Relaxed surfaces of Ti8O15 (P-1)

Miller indices refer to the conventional cell with roughly a = 5.5 Å, b = 7.1 Å, c = 13.4 Å, alpha = 100.6°, beta = 96.5°, gamma = 108.5°. A slab's termination, or an adsorbate's site, needn't be the most stable one. Unless it was free, the lattice is the bulk crystal's, which may come from another functional.

A (103) slab with H added as an adsorbate (HO90Ti48, net moment 3 μB), relaxed in r2SCAN+U with the first 43 atoms held:
139
Lattice="7.1346 0 0 2.776 22.3551 0 0 0 23.9825" pbc="T T F"
O 3.039 19.563 6.155
O 8.927 22.323 6.193
O 4.974 2.677 6.406
O 3.314 15.178 6.548
O 3.821 5.373 6.608
O 2.681 8.085 6.709
O 1.616 10.867 6.866
O 7.965 13.673 6.884
O 6.639 16.25 6.869
O 8.926 17.369 7.038
Ti 8.664 15.397 7.131
O 5.418 18.95 7.164
O 7.671 19.996 7.166
Ti 9.519 20.927 7.189
O 4.24 21.728 7.32
O 3.719 0.368 7.375
Ti 5.544 1.221 7.368
Ti 4.934 15.492 7.408
Ti 7.176 18.11 7.413
O 0.264 2.079 7.533
O 2.521 3.087 7.549
Ti 3.502 18.38 7.455
Ti 4.36 3.894 7.576
Ti 5.969 20.832 7.582
O 1.33 5.782 7.667
Ti 3.166 6.595 7.736
O 7.276 8.479 7.708
Ti 1.995 1.192 7.79
O 6.204 4.782 7.774
Ti 1.93 9.249 7.818
O 6.223 11.17 7.939
Ti 8.047 12.141 7.878
Ti 0.807 3.884 7.979
O 5.021 7.477 7.996
Ti 6.772 6.585 8.135
Ti 4.523 12.142 8.164
Ti 5.561 9.281 8.29
O 3.825 10.165 8.319
O 5.231 13.95 8.284
O 4.305 16.785 8.463
O 2.979 19.498 8.681
O 8.935 22.128 8.739
O 2.642 12.706 8.755
O 4.917 2.472 8.943
O 8.65 15.328 8.943
O 3.654 5.224 9.168
O 2.446 7.926 9.248
O 7.234 17.991 9.18
O 6.004 20.728 9.344
O 8.435 10.601 9.45
O 2.008 1.128 9.565
O 0.873 3.802 9.759
O 6.906 6.562 9.912
O 7.327 13.041 9.864
O 5.935 9.336 10.033
O 4.87 12.032 10.143
Ti 3.021 11.102 10.152
Ti 2.079 13.935 10.262
O 6.089 15.749 10.339
O 3.777 14.697 10.444
Ti 7.938 16.549 10.422
Ti 6.742 11.173 10.476
Ti 5.621 13.894 10.517
O 2.558 17.397 10.575
O 4.831 18.481 10.623
Ti 8.976 22.016 10.585
Ti 4.345 16.651 10.666
Ti 6.65 19.31 10.655
O 8.443 20.108 10.726
O 4.431 0.445 10.834
Ti 4.958 2.333 10.784
O 3.605 21.166 10.761
Ti 5.409 21.998 10.838
O 6.696 1.487 10.901
Ti 3.054 19.33 10.902
O 5.514 4.214 11.034
Ti 3.711 5.039 10.988
Ti 1.387 2.349 11.062
Ti 2.588 7.743 11.094
O 3.238 3.201 11.154
Ti 7.268 5.008 11.236
O 4.458 6.885 11.363
Ti 6.299 7.836 11.35
O 3.368 9.617 11.421
O 2.368 12.428 11.493
O 1.977 5.86 11.588
O 8.409 15.023 11.664
O 7.279 17.797 11.882
O 7.982 8.344 12.027
O 6.036 20.562 12.136
O 2.037 0.928 12.323
O 6.903 10.979 12.274
O 5.634 13.747 12.323
O 4.38 16.478 12.507
O 0.665 3.527 12.552
O 6.682 6.253 12.747
O 3.121 19.158 12.734
O 9.074 21.781 12.817
O 4.981 2.122 13.015
O 4.038 5.013 13.247
O 5.445 8.703 13.174
Ti 3.68 9.677 13.204
Ti 4.8 6.775 13.361
O 2.99 7.732 13.437
Ti 2.529 12.278 13.354
O 4.312 11.409 13.531
Ti 8.477 14.997 13.501
Ti 1.243 6.769 13.637
Ti 6.16 12.279 13.73
O 3.124 14.217 13.68
Ti 7.295 17.715 13.667
Ti 7.343 9.632 13.763
O 2.004 10.37 13.844
Ti 4.845 15.074 13.827
O 7.956 13.23 13.888
O 6.774 15.852 13.912
O 9.03 16.861 13.934
Ti 6.092 20.44 13.903
Ti 5.78 0.555 14.039
Ti 2.108 0.806 14.096
Ti 4.351 3.427 14.066
Ti 3.719 17.736 14.112
O 5.57 18.556 14.091
O 7.824 19.545 14.155
Ti 0.628 3.515 14.343
Ti 9.663 20.371 14.306
O 4.389 21.267 14.331
O 6.645 22.316 14.333
O 0.359 1.53 14.476
O 2.658 2.655 14.62
O 1.327 5.22 14.623
O 7.66 8.011 14.681
O 5.946 3.715 14.935
O 6.584 10.755 14.858
O 5.456 13.658 15.056
O 4.33 16.274 15.052
O 3.132 18.967 15.299
O 9.013 21.713 15.344
H 5.987 13.926 15.811

A (103) slab with H added as an adsorbate (HO90Ti48, net moment 1 μB), relaxed in r2SCAN+U with the first 43 atoms held:
139
Lattice="7.1346 0 0 2.776 22.3551 0 0 0 23.9825" pbc="T T F"
O 3.039 19.563 6.155
O 8.927 22.323 6.193
O 4.974 2.677 6.406
O 3.314 15.178 6.548
O 3.821 5.373 6.608
O 2.681 8.085 6.709
O 1.616 10.867 6.866
O 7.965 13.673 6.884
O 6.639 16.25 6.869
O 8.926 17.369 7.038
Ti 8.664 15.397 7.131
O 5.418 18.95 7.164
O 7.671 19.996 7.166
Ti 9.519 20.927 7.189
O 4.24 21.728 7.32
O 3.719 0.368 7.375
Ti 5.544 1.221 7.368
Ti 4.934 15.492 7.408
Ti 7.176 18.11 7.413
O 0.264 2.079 7.533
O 2.521 3.087 7.549
Ti 3.502 18.38 7.455
Ti 4.36 3.894 7.576
Ti 5.969 20.832 7.582
O 1.33 5.782 7.667
Ti 3.166 6.595 7.736
O 7.276 8.479 7.708
Ti 1.995 1.192 7.79
O 6.204 4.782 7.774
Ti 1.93 9.249 7.818
O 6.223 11.17 7.939
Ti 8.047 12.141 7.878
Ti 0.807 3.884 7.979
O 5.021 7.477 7.996
Ti 6.772 6.585 8.135
Ti 4.523 12.142 8.164
Ti 5.561 9.281 8.29
O 3.825 10.165 8.319
O 5.231 13.95 8.284
O 4.305 16.785 8.463
O 2.979 19.498 8.681
O 8.935 22.128 8.739
O 2.642 12.706 8.755
O 4.91 2.477 8.943
O 8.648 15.333 8.946
O 3.638 5.218 9.162
O 2.432 7.926 9.246
O 7.238 17.982 9.182
O 6.005 20.725 9.344
O 8.439 10.595 9.452
O 2.008 1.134 9.565
O 0.867 3.818 9.766
O 6.914 6.572 9.913
O 7.331 13.038 9.855
O 5.94 9.336 10.031
Ti 3.027 11.098 10.143
O 4.875 12.026 10.138
Ti 2.081 13.947 10.258
O 3.784 14.69 10.448
O 6.098 15.741 10.352
Ti 7.948 16.552 10.427
Ti 6.746 11.173 10.473
Ti 5.627 13.892 10.511
O 2.558 17.393 10.582
O 4.833 18.479 10.629
Ti 8.98 22.019 10.589
Ti 4.354 16.642 10.708
Ti 6.654 19.305 10.653
O 8.442 20.11 10.724
O 4.427 0.45 10.833
Ti 4.946 2.333 10.784
O 3.605 21.17 10.757
Ti 5.408 21.997 10.835
O 6.69 1.499 10.896
Ti 3.058 19.327 10.9
O 5.506 4.228 11.027
Ti 3.71 5.072 10.991
Ti 1.393 2.354 11.058
Ti 2.589 7.74 11.082
O 3.235 3.218 11.178
Ti 7.238 5.017 11.237
O 4.447 6.909 11.281
Ti 6.238 7.82 11.355
O 3.392 9.609 11.422
O 2.379 12.42 11.488
O 1.945 5.887 11.625
O 8.416 15.029 11.672
O 7.28 17.791 11.882
O 7.971 8.337 12.042
O 6.039 20.561 12.131
O 2.033 0.929 12.316
O 6.893 10.997 12.277
O 5.656 13.694 12.306
O 0.651 3.53 12.541
O 4.385 16.462 12.516
O 3.123 19.155 12.726
O 6.581 6.27 12.798
O 9.074 21.786 12.807
O 4.978 2.128 13.009
O 4.076 5.07 13.203
O 5.458 8.689 13.196
Ti 3.735 9.689 13.191
Ti 2.549 12.293 13.336
O 3.075 7.689 13.416
Ti 4.798 6.794 13.529
O 4.364 11.421 13.495
Ti 8.49 14.992 13.506
Ti 1.236 6.754 13.616
Ti 7.41 9.63 13.714
O 3.099 14.213 13.698
Ti 7.295 17.708 13.668
O 2.046 10.365 13.816
Ti 6.164 12.311 13.807
O 7.948 13.184 13.845
Ti 4.907 15.007 13.917
O 6.776 15.839 13.908
O 9.03 16.846 13.924
Ti 6.095 20.434 13.899
Ti 5.785 0.548 14.042
Ti 4.356 3.453 14.034
Ti 2.12 0.805 14.088
Ti 3.735 17.696 14.114
O 5.574 18.547 14.084
O 7.827 19.538 14.146
Ti 0.625 3.5 14.332
Ti 2.539 20.352 14.295
O 4.396 21.266 14.321
O 6.651 22.314 14.323
O 0.374 1.531 14.474
O 2.671 2.673 14.587
O 1.316 5.228 14.59
O 7.748 8.05 14.657
O 6.655 10.825 14.808
O 5.951 3.687 14.906
O 5.463 13.555 14.895
O 4.328 16.261 15.074
H 4.915 6.695 15.224
O 3.137 18.952 15.283
O 9.021 21.704 15.333

A (103) slab with H added as an adsorbate (HO90Ti48, net moment 3 μB), relaxed in r2SCAN+U with the first 43 atoms held:
139
Lattice="7.1346 0 0 2.776 22.3551 0 0 0 23.9825" pbc="T T F"
O 3.039 19.563 6.155
O 8.927 22.323 6.193
O 4.974 2.677 6.406
O 3.314 15.178 6.548
O 3.821 5.373 6.608
O 2.681 8.085 6.709
O 1.616 10.867 6.866
O 7.965 13.673 6.884
O 6.639 16.25 6.869
O 8.926 17.369 7.038
Ti 8.664 15.397 7.131
O 5.418 18.95 7.164
O 7.671 19.996 7.166
Ti 9.519 20.927 7.189
O 4.24 21.728 7.32
O 3.719 0.368 7.375
Ti 5.544 1.221 7.368
Ti 4.934 15.492 7.408
Ti 7.176 18.11 7.413
O 0.264 2.079 7.533
O 2.521 3.087 7.549
Ti 3.502 18.38 7.455
Ti 4.36 3.894 7.576
Ti 5.969 20.832 7.582
O 1.33 5.782 7.667
Ti 3.166 6.595 7.736
O 7.276 8.479 7.708
Ti 1.995 1.192 7.79
O 6.204 4.782 7.774
Ti 1.93 9.249 7.818
O 6.223 11.17 7.939
Ti 8.047 12.141 7.878
Ti 0.807 3.884 7.979
O 5.021 7.477 7.996
Ti 6.772 6.585 8.135
Ti 4.523 12.142 8.164
Ti 5.561 9.281 8.29
O 3.825 10.165 8.319
O 5.231 13.95 8.284
O 4.305 16.785 8.463
O 2.979 19.498 8.681
O 8.935 22.128 8.739
O 2.642 12.706 8.755
O 4.917 2.479 8.94
O 8.642 15.342 8.946
O 3.648 5.226 9.172
O 2.446 7.926 9.247
O 7.236 17.984 9.182
O 6.002 20.72 9.344
O 8.432 10.597 9.451
O 2.008 1.127 9.561
O 0.873 3.801 9.763
O 6.909 6.561 9.914
O 7.327 13.042 9.86
O 5.937 9.339 10.032
Ti 3.023 11.101 10.142
O 4.875 12.03 10.14
Ti 2.069 13.951 10.261
O 3.784 14.695 10.449
O 6.094 15.743 10.356
Ti 7.935 16.555 10.432
Ti 6.744 11.179 10.477
Ti 5.62 13.89 10.514
O 2.556 17.396 10.58
O 4.826 18.474 10.621
Ti 8.964 22.008 10.58
Ti 4.343 16.632 10.707
Ti 6.64 19.304 10.673
O 8.444 20.105 10.721
O 4.424 0.455 10.824
Ti 4.956 2.329 10.775
O 3.591 21.169 10.76
Ti 5.405 21.987 10.847
O 6.689 1.488 10.898
Ti 3.059 19.326 10.864
O 5.508 4.224 11.04
Ti 3.707 5.039 10.991
Ti 1.387 2.336 11.061
Ti 2.587 7.755 11.095
O 3.235 3.207 11.169
Ti 7.265 5.004 11.239
Ti 6.294 7.835 11.34
O 4.459 6.89 11.364
O 3.388 9.621 11.413
O 2.371 12.418 11.487
O 1.969 5.872 11.61
O 8.416 15.043 11.675
O 7.288 17.794 11.88
O 7.973 8.388 12.019
O 6.028 20.558 12.119
O 2.018 0.921 12.319
O 6.873 11.012 12.285
O 5.647 13.694 12.314
O 4.378 16.459 12.524
O 0.651 3.521 12.56
O 6.684 6.271 12.742
O 3.142 19.164 12.727
O 9.016 21.799 12.828
O 4.992 2.125 13
O 5.459 8.712 13.174
Ti 3.698 9.688 13.193
O 4.023 5.03 13.266
Ti 2.542 12.28 13.336
Ti 4.804 6.787 13.36
O 2.99 7.743 13.429
O 4.345 11.427 13.532
Ti 8.496 15.004 13.513
Ti 1.251 6.754 13.628
Ti 7.375 9.621 13.714
O 3.107 14.189 13.69
Ti 7.305 17.724 13.68
O 2.011 10.378 13.823
Ti 6.169 12.295 13.813
O 7.949 13.173 13.848
Ti 4.926 14.961 13.912
O 6.781 15.821 13.904
O 9.046 16.824 13.936
Ti 6.094 20.451 13.926
Ti 5.724 0.609 13.989
Ti 2.097 0.76 14.099
Ti 4.314 3.435 14.068
Ti 3.807 17.635 14.117
O 5.592 18.457 14.119
O 7.895 19.513 14.176
Ti 2.573 20.237 14.232
Ti 0.622 3.496 14.345
O 3.889 0.068 14.397
O 4.296 21.327 14.407
O 0.309 1.512 14.52
O 2.61 2.688 14.611
O 1.289 5.227 14.629
O 7.669 8.032 14.656
O 6.638 10.813 14.824
O 5.899 3.695 14.94
O 5.475 13.543 14.913
O 4.332 16.213 15.09
O 3.176 18.942 15.282
O 8.976 21.695 15.476
H 9.69 22.027 16.029

A (103) slab with H added as an adsorbate (HO90Ti48, net moment 1 μB), relaxed in r2SCAN+U with the first 43 atoms held:
139
Lattice="7.1346 0 0 2.776 22.3551 0 0 0 23.9825" pbc="T T F"
O 3.039 19.563 6.155
O 8.927 22.323 6.193
O 4.974 2.677 6.406
O 3.314 15.178 6.548
O 3.821 5.373 6.608
O 2.681 8.085 6.709
O 1.616 10.867 6.866
O 7.965 13.673 6.884
O 6.639 16.25 6.869
O 8.926 17.369 7.038
Ti 8.664 15.397 7.131
O 5.418 18.95 7.164
O 7.671 19.996 7.166
Ti 9.519 20.927 7.189
O 4.24 21.728 7.32
O 3.719 0.368 7.375
Ti 5.544 1.221 7.368
Ti 4.934 15.492 7.408
Ti 7.176 18.11 7.413
O 0.264 2.079 7.533
O 2.521 3.087 7.549
Ti 3.502 18.38 7.455
Ti 4.36 3.894 7.576
Ti 5.969 20.832 7.582
O 1.33 5.782 7.667
Ti 3.166 6.595 7.736
O 7.276 8.479 7.708
Ti 1.995 1.192 7.79
O 6.204 4.782 7.774
Ti 1.93 9.249 7.818
O 6.223 11.17 7.939
Ti 8.047 12.141 7.878
Ti 0.807 3.884 7.979
O 5.021 7.477 7.996
Ti 6.772 6.585 8.135
Ti 4.523 12.142 8.164
Ti 5.561 9.281 8.29
O 3.825 10.165 8.319
O 5.231 13.95 8.284
O 4.305 16.785 8.463
O 2.979 19.498 8.681
O 8.935 22.128 8.739
O 2.642 12.706 8.755
O 4.913 2.472 8.936
O 8.643 15.342 8.945
O 3.641 5.237 9.177
O 2.44 7.93 9.243
O 7.235 17.987 9.183
O 6.003 20.717 9.343
O 8.434 10.6 9.454
O 2.005 1.119 9.556
O 0.864 3.815 9.766
O 6.907 6.576 9.914
O 7.329 13.046 9.858
O 5.942 9.349 10.032
Ti 3.024 11.099 10.148
O 4.876 12.03 10.142
Ti 2.072 13.95 10.258
O 3.783 14.695 10.448
O 6.095 15.746 10.353
Ti 7.937 16.554 10.429
Ti 6.745 11.186 10.478
Ti 5.621 13.892 10.514
O 2.555 17.392 10.576
O 4.826 18.475 10.623
Ti 8.97 22.013 10.581
Ti 4.346 16.637 10.703
Ti 6.639 19.307 10.666
O 8.44 20.1 10.722
O 3.598 21.155 10.749
O 4.427 0.438 10.823
Ti 4.944 2.326 10.772
Ti 5.403 21.998 10.843
O 6.68 1.488 10.889
Ti 3.053 19.329 10.857
O 5.5 4.215 11.026
Ti 3.697 5.024 11.011
Ti 1.374 2.333 11.061
O 3.225 3.196 11.132
Ti 2.587 7.75 11.076
Ti 7.243 5.016 11.242
O 4.457 6.896 11.359
Ti 6.278 7.86 11.355
O 3.393 9.612 11.421
O 2.376 12.423 11.486
O 1.948 5.89 11.63
O 8.416 15.041 11.674
O 7.279 17.794 11.885
O 7.993 8.358 12.032
O 6.027 20.565 12.14
O 2 0.932 12.281
O 6.906 11.035 12.28
O 5.652 13.71 12.316
O 4.383 16.466 12.521
O 0.641 3.528 12.555
O 3.124 19.152 12.722
O 6.617 6.272 12.783
O 9.075 21.791 12.817
O 4.961 2.088 13.003
O 3.999 4.967 13.178
O 5.497 8.781 13.163
Ti 3.743 9.705 13.193
Ti 2.545 12.284 13.337
Ti 4.772 6.784 13.366
O 3.066 7.709 13.5
O 4.362 11.44 13.505
Ti 8.497 15.008 13.508
Ti 1.239 6.741 13.628
Ti 7.384 9.622 13.717
O 3.107 14.208 13.697
Ti 7.29 17.722 13.676
O 2.042 10.369 13.822
Ti 6.187 12.306 13.813
O 7.951 13.191 13.855
Ti 4.919 14.965 13.91
O 6.781 15.84 13.907
O 9.039 16.839 13.924
Ti 6.084 20.493 13.923
Ti 5.764 0.615 13.973
Ti 2.122 0.761 14.091
Ti 4.298 3.437 14.061
Ti 3.788 17.639 14.105
O 5.583 18.525 14.103
O 7.844 19.55 14.154
Ti 2.575 20.239 14.226
Ti 0.615 3.478 14.341
O 4.352 21.188 14.404
O 6.724 22.285 14.39
O 0.275 1.526 14.533
O 2.607 2.729 14.629
O 1.277 5.247 14.622
O 7.696 8.042 14.658
O 6.657 10.833 14.824
O 5.906 3.726 14.91
O 5.474 13.551 14.91
O 4.341 16.234 15.083
O 3.125 18.914 15.273
O 9.032 21.686 15.467
H 9.748 22.028 16.012

A (103) slab with H added as an adsorbate (HO90Ti48, net moment 3 μB), relaxed in r2SCAN+U with the first 43 atoms held:
139
Lattice="7.1346 0 0 2.776 22.3551 0 0 0 23.9825" pbc="T T F"
O 3.039 19.563 6.155
O 8.927 22.323 6.193
O 4.974 2.677 6.406
O 3.314 15.178 6.548
O 3.821 5.373 6.608
O 2.681 8.085 6.709
O 1.616 10.867 6.866
O 7.965 13.673 6.884
O 6.639 16.25 6.869
O 8.926 17.369 7.038
Ti 8.664 15.397 7.131
O 5.418 18.95 7.164
O 7.671 19.996 7.166
Ti 9.519 20.927 7.189
O 4.24 21.728 7.32
O 3.719 0.368 7.375
Ti 5.544 1.221 7.368
Ti 4.934 15.492 7.408
Ti 7.176 18.11 7.413
O 0.264 2.079 7.533
O 2.521 3.087 7.549
Ti 3.502 18.38 7.455
Ti 4.36 3.894 7.576
Ti 5.969 20.832 7.582
O 1.33 5.782 7.667
Ti 3.166 6.595 7.736
O 7.276 8.479 7.708
Ti 1.995 1.192 7.79
O 6.204 4.782 7.774
Ti 1.93 9.249 7.818
O 6.223 11.17 7.939
Ti 8.047 12.141 7.878
Ti 0.807 3.884 7.979
O 5.021 7.477 7.996
Ti 6.772 6.585 8.135
Ti 4.523 12.142 8.164
Ti 5.561 9.281 8.29
O 3.825 10.165 8.319
O 5.231 13.95 8.284
O 4.305 16.785 8.463
O 2.979 19.498 8.681
O 8.935 22.128 8.739
O 2.642 12.706 8.755
O 4.919 2.472 8.94
O 8.668 15.353 8.929
O 3.657 5.212 9.171
O 2.448 7.907 9.246
O 7.237 18.018 9.183
O 6.003 20.744 9.345
O 8.437 10.586 9.456
O 2.011 1.132 9.568
O 0.877 3.803 9.763
O 7.279 13.017 9.845
O 6.911 6.555 9.915
O 5.943 9.328 10.031
O 4.858 12.037 10.15
Ti 3.027 11.083 10.153
Ti 2.021 13.899 10.262
O 6.115 15.76 10.372
Ti 7.941 16.553 10.422
Ti 6.734 11.179 10.469
Ti 5.598 13.911 10.513
O 3.839 14.749 10.472
O 2.572 17.425 10.591
O 4.831 18.51 10.628
Ti 8.973 22.003 10.574
Ti 4.337 16.596 10.694
Ti 6.636 19.316 10.656
O 8.445 20.125 10.733
O 4.428 0.452 10.841
Ti 4.965 2.333 10.77
Ti 3.076 19.312 10.84
O 3.605 21.183 10.763
Ti 5.41 22 10.839
O 6.697 1.492 10.906
Ti 3.712 5.045 10.993
Ti 1.39 2.352 11.061
O 5.521 4.21 11.05
Ti 2.611 7.748 11.088
O 3.245 3.196 11.178
Ti 7.27 5.009 11.243
Ti 6.314 7.843 11.346
O 4.469 6.884 11.361
O 3.409 9.586 11.404
O 1.976 5.864 11.603
O 2.378 12.358 11.561
O 8.442 15.06 11.732
O 7.279 17.827 11.908
O 8.003 8.375 12.031
O 6.031 20.579 12.166
O 2.033 0.926 12.338
O 6.831 11.036 12.294
O 5.647 13.729 12.346
O 4.38 16.499 12.546
O 0.664 3.52 12.571
O 6.683 6.276 12.749
O 3.127 19.188 12.734
O 9.047 21.815 12.837
O 5 2.105 13.029
O 5.528 8.723 13.148
Ti 3.697 9.682 13.213
O 4.038 5.017 13.272
Ti 4.82 6.819 13.361
Ti 2.539 12.282 13.36
O 2.999 7.697 13.454
Ti 8.496 14.995 13.518
Ti 1.258 6.788 13.635
O 4.298 11.535 13.584
Ti 7.34 9.648 13.709
O 3.111 14.172 13.722
Ti 7.294 17.701 13.672
O 1.973 10.464 13.821
Ti 6.127 12.307 13.805
O 7.973 13.165 13.854
Ti 4.929 14.968 13.905
O 6.78 15.861 13.917
O 9.04 16.863 13.948
Ti 6.092 20.431 13.921
Ti 5.747 0.612 13.994
Ti 2.106 0.805 14.101
Ti 4.342 3.45 14.074
Ti 3.764 17.621 14.096
O 5.591 18.564 14.122
O 7.846 19.579 14.166
Ti 2.566 20.233 14.22
Ti 0.64 3.527 14.355
O 4.38 21.279 14.379
O 6.666 22.323 14.368
O 0.343 1.493 14.528
O 2.641 2.662 14.622
O 1.3 5.225 14.635
O 7.685 8.053 14.665
O 6.595 10.827 14.824
O 5.932 3.69 14.949
O 5.512 13.596 14.927
O 4.337 16.25 15.088
O 3.148 18.96 15.279
O 9.007 21.701 15.479
H 9.709 22.008 16.061

A (103) slab with H added as an adsorbate (HO90Ti48, net moment 3 μB), relaxed in r2SCAN+U with the first 43 atoms held:
139
Lattice="7.1346 0 0 2.776 22.3551 0 0 0 23.9825" pbc="T T F"
O 3.039 19.563 6.155
O 8.927 22.323 6.193
O 4.974 2.677 6.406
O 3.314 15.178 6.548
O 3.821 5.373 6.608
O 2.681 8.085 6.709
O 1.616 10.867 6.866
O 7.965 13.673 6.884
O 6.639 16.25 6.869
O 8.926 17.369 7.038
Ti 8.664 15.397 7.131
O 5.418 18.95 7.164
O 7.671 19.996 7.166
Ti 9.519 20.927 7.189
O 4.24 21.728 7.32
O 3.719 0.368 7.375
Ti 5.544 1.221 7.368
Ti 4.934 15.492 7.408
Ti 7.176 18.11 7.413
O 0.264 2.079 7.533
O 2.521 3.087 7.549
Ti 3.502 18.38 7.455
Ti 4.36 3.894 7.576
Ti 5.969 20.832 7.582
O 1.33 5.782 7.667
Ti 3.166 6.595 7.736
O 7.276 8.479 7.708
Ti 1.995 1.192 7.79
O 6.204 4.782 7.774
Ti 1.93 9.249 7.818
O 6.223 11.17 7.939
Ti 8.047 12.141 7.878
Ti 0.807 3.884 7.979
O 5.021 7.477 7.996
Ti 6.772 6.585 8.135
Ti 4.523 12.142 8.164
Ti 5.561 9.281 8.29
O 3.825 10.165 8.319
O 5.231 13.95 8.284
O 4.305 16.785 8.463
O 2.979 19.498 8.681
O 8.935 22.128 8.739
O 2.642 12.706 8.755
O 4.917 2.476 8.946
O 8.662 15.353 8.928
O 3.651 5.224 9.175
O 2.452 7.919 9.25
O 7.23 18.013 9.18
O 6.001 20.746 9.344
O 8.436 10.582 9.46
O 2.009 1.131 9.567
O 0.876 3.804 9.762
O 7.274 13.017 9.823
O 6.913 6.563 9.915
O 5.936 9.334 10.034
O 4.862 12.032 10.145
Ti 3.017 11.108 10.15
Ti 2.007 13.903 10.26
O 6.105 15.752 10.36
Ti 7.936 16.557 10.421
Ti 6.736 11.179 10.479
Ti 5.588 13.922 10.467
O 3.838 14.734 10.457
O 2.564 17.416 10.586
O 4.827 18.498 10.626
Ti 8.974 21.998 10.583
Ti 4.322 16.601 10.703
Ti 6.625 19.314 10.65
O 8.446 20.114 10.728
O 4.429 0.45 10.842
Ti 4.963 2.322 10.784
O 3.606 21.173 10.763
Ti 5.406 22 10.842
O 6.695 1.49 10.909
Ti 3.066 19.315 10.853
O 5.515 4.221 11.044
Ti 3.716 5.033 10.992
Ti 1.387 2.346 11.064
Ti 2.595 7.76 11.093
O 3.238 3.206 11.165
Ti 7.271 5.009 11.238
Ti 6.301 7.836 11.342
O 4.469 6.888 11.369
O 3.397 9.62 11.436
O 2.386 12.389 11.538
O 1.979 5.877 11.613
O 8.414 15.059 11.726
O 7.259 17.817 11.894
O 7.98 8.399 12.027
O 6.036 20.575 12.15
O 2.033 0.93 12.331
O 6.866 11.029 12.308
O 5.629 13.727 12.343
O 4.369 16.478 12.541
O 0.665 3.53 12.559
O 6.697 6.266 12.747
O 3.119 19.153 12.741
O 9.069 21.775 12.833
O 4.981 2.122 13.028
O 5.465 8.703 13.187
Ti 3.728 9.67 13.202
O 4.04 5.017 13.261
Ti 4.813 6.772 13.362
O 3.008 7.741 13.441
Ti 2.547 12.304 13.359
O 4.361 11.405 13.546
Ti 8.475 14.994 13.513
Ti 1.268 6.747 13.629
Ti 7.415 9.62 13.717
O 3.107 14.246 13.722
Ti 7.261 17.711 13.661
O 2.032 10.363 13.832
Ti 6.18 12.263 13.826
Ti 4.936 14.882 13.78
O 7.93 13.184 13.877
O 6.751 15.862 13.948
O 9.027 16.873 13.936
Ti 6.084 20.44 13.912
Ti 5.772 0.556 14.049
Ti 3.66 17.764 14.015
Ti 2.104 0.802 14.103
Ti 4.348 3.427 14.075
O 5.551 18.552 14.102
O 7.813 19.546 14.174
Ti 0.625 3.508 14.348
Ti 9.645 20.374 14.309
O 4.38 21.269 14.343
O 6.64 22.319 14.347
O 0.355 1.534 14.487
O 2.655 2.657 14.627
O 1.33 5.226 14.631
O 7.687 8.028 14.657
O 6.661 10.813 14.842
O 5.946 3.718 14.942
O 5.457 13.574 14.899
O 4.311 16.248 15.138
O 3.14 18.944 15.275
O 9.008 21.713 15.356
H 4.823 16.362 15.942
